Relaxed crystal structures

Ba2Au3Ga5 (Ibam), relaxed in r2SCAN:
{"group": "Ibam", "cell": {"a": 10.828, "b": 12.939, "c": 6.459}, "sites": [["Ba", "8j", 0.2461, 0.3746, 0], ["Au", "4a", 0, 0, 0.25], ["Au", "8j", 0.1215, 0.6269, 0], ["Ga", "4b", 0.5, 0, 0.25], ["Ga", "8g", 0, 0.2448, 0.25], ["Ga", "8j", 0.1309, 0.1243, 0]]}

Li11Pt2Au2 (P4/mmm), relaxed in r2SCAN:
{"group": "P4/mmm", "cell": {"a": 6.143, "c": 6.036}, "sites": [["Au", "1a", 0, 0, 0], ["Au", "1c", 0.5, 0.5, 0], ["Pt", "2e", 0, 0.5, 0.5], ["Li", "8r", 0.2624, 0.2624, 0.272], ["Li", "2f", 0, 0.5, 0], ["Li", "1b", 0, 0, 0.5]]}

Li10Pd2Au3 (P6/mmm), relaxed in r2SCAN:
{"group": "P6/mmm", "cell": {"a": 4.279, "c": 13.663}, "sites": [["Au", "1a", 0, 0, 0], ["Pd", "2e", 0, 0, 0.1994], ["Au", "2e", 0, 0, 0.3979], ["Li", "4h", "1/3", "2/3", 0.1011], ["Li", "4h", "1/3", "2/3", 0.2973], ["Li", "2d", "1/3", "2/3", 0.5]]}

Sc4MgPdAu9 (I4), relaxed in r2SCAN:
{"group": "I4", "cell": {"a": 7.864, "c": 8.757}, "sites": [["Mg", "2a", 0, 0, 0], ["Sc", "8c", 0.2027, 0.3989, -0.003], ["Pd", "2a", 0, 0, 0.3394], ["Au", "2a", 0, 0, 0.6613], ["Au", "8c", 0.1989, 0.3989, 0.3353], ["Au", "8c", 0.2028, 0.4015, 0.661]]}

Y5RhAu9 (I4), relaxed in r2SCAN:
{"group": "I4", "cell": {"a": 8.286, "c": 9.009}, "sites": [["Y", "2a", 0, 0, 0.005], ["Y", "8c", 0.2067, 0.4022, -0.0052], ["Rh", "2a", 0, 0, 0.3438], ["Au", "2a", 0, 0, 0.6675], ["Au", "8c", 0.2003, 0.4012, 0.3321], ["Au", "8c", 0.202, 0.4033, 0.6631]]}

CaY4PtAu9 (I4mm), relaxed in r2SCAN:
{"group": "I4mm", "cell": {"a": 3.719, "c": 45.062}, "sites": [["Y", "2a", 0, 0, 0.001], ["Pt", "2a", 0, 0, 0.0672], ["Au", "2a", 0, 0, 0.132], ["Y", "2a", 0, 0, 0.1988], ["Au", "2a", 0, 0, 0.2656], ["Au", "2a", 0, 0, 0.3334], ["Y", "2a", 0, 0, 0.4002], ["Au", "2a", 0, 0, 0.4671], ["Au", "2a", 0, 0, 0.5326], ["Y", "2a", 0, 0, 0.5973], ["Au", "2a", 0, 0, 0.6653], ["Au", "2a", 0, 0, 0.7319], ["Ca", "2a", 0, 0, 0.7995], ["Au", "2a", 0, 0, 0.867], ["Au", "2a", 0, 0, 0.9336]]}

Lu5RhAu9 (I4mm), relaxed in r2SCAN:
{"group": "I4mm", "cell": {"a": 3.626, "c": 44.56}, "sites": [["Lu", "2a", 0, 0, 0.0012], ["Rh", "2a", 0, 0, 0.0662], ["Au", "2a", 0, 0, 0.1315], ["Lu", "2a", 0, 0, 0.199], ["Au", "2a", 0, 0, 0.2664], ["Au", "2a", 0, 0, 0.3327], ["Lu", "2a", 0, 0, 0.4001], ["Au", "2a", 0, 0, 0.4675], ["Au", "2a", 0, 0, 0.5328], ["Lu", "2a", 0, 0, 0.5969], ["Au", "2a", 0, 0, 0.6657], ["Au", "2a", 0, 0, 0.732], ["Lu", "2a", 0, 0, 0.7995], ["Au", "2a", 0, 0, 0.8669], ["Au", "2a", 0, 0, 0.9331]]}

Y5RhAu9 (I4mm), relaxed in r2SCAN:
{"group": "I4mm", "cell": {"a": 3.701, "c": 45.048}, "sites": [["Y", "2a", 0, 0, 0.0012], ["Rh", "2a", 0, 0, 0.0656], ["Au", "2a", 0, 0, 0.1312], ["Y", "2a", 0, 0, 0.1986], ["Au", "2a", 0, 0, 0.2659], ["Au", "2a", 0, 0, 0.3327], ["Y", "2a", 0, 0, 0.4], ["Au", "2a", 0, 0, 0.4672], ["Au", "2a", 0, 0, 0.5327], ["Y", "2a", 0, 0, 0.5967], ["Au", "2a", 0, 0, 0.665], ["Au", "2a", 0, 0, 0.7319], ["Y", "2a", 0, 0, 0.7993], ["Au", "2a", 0, 0, 0.8666], ["Au", "2a", 0, 0, 0.9334]]}

Y5RhAu9 (Cm), relaxed in r2SCAN:
{"group": "Cm", "cell": {"a": 9.758, "b": 3.701, "c": 18.527, "beta": 112.52}, "sites": [["Y", "2a", 0.001, 0, 0.0037], ["Y", "2a", 1, 0, 0.1927], ["Y", "2a", 0.0017, 0, 0.3973], ["Y", "2a", 0.0023, 0, 0.6], ["Y", "2a", 0.0029, 0, 0.8028], ["Rh", "2a", 0.3444, 0, 0.0671], ["Au", "2a", 0.3376, 0, 0.2637], ["Au", "2a", 0.3368, 0, 0.4661], ["Au", "2a", 0.3374, 0, 0.6677], ["Au", "2a", 0.3366, 0, 0.8687], ["Au", "2a", 0.6732, 0, 0.1303], ["Au", "2a", 0.6676, 0, 0.3309], ["Au", "2a", 0.6671, 0, 0.532], ["Au", "2a", 0.6678, 0, 0.7338], ["Au", "2a", 0.6696, 0, 0.9378]]}

Ho5RhAu9 (I4mm), relaxed in r2SCAN:
{"group": "I4mm", "cell": {"a": 3.673, "c": 44.79}, "sites": [["Ho", "2a", 0, 0, 0.0012], ["Rh", "2a", 0, 0, 0.0658], ["Au", "2a", 0, 0, 0.1311], ["Ho", "2a", 0, 0, 0.1987], ["Au", "2a", 0, 0, 0.2661], ["Au", "2a", 0, 0, 0.3326], ["Ho", "2a", 0, 0, 0.4], ["Au", "2a", 0, 0, 0.4673], ["Au", "2a", 0, 0, 0.5326], ["Ho", "2a", 0, 0, 0.5967], ["Au", "2a", 0, 0, 0.6652], ["Au", "2a", 0, 0, 0.7318], ["Ho", "2a", 0, 0, 0.7993], ["Au", "2a", 0, 0, 0.8667], ["Au", "2a", 0, 0, 0.9332]]}
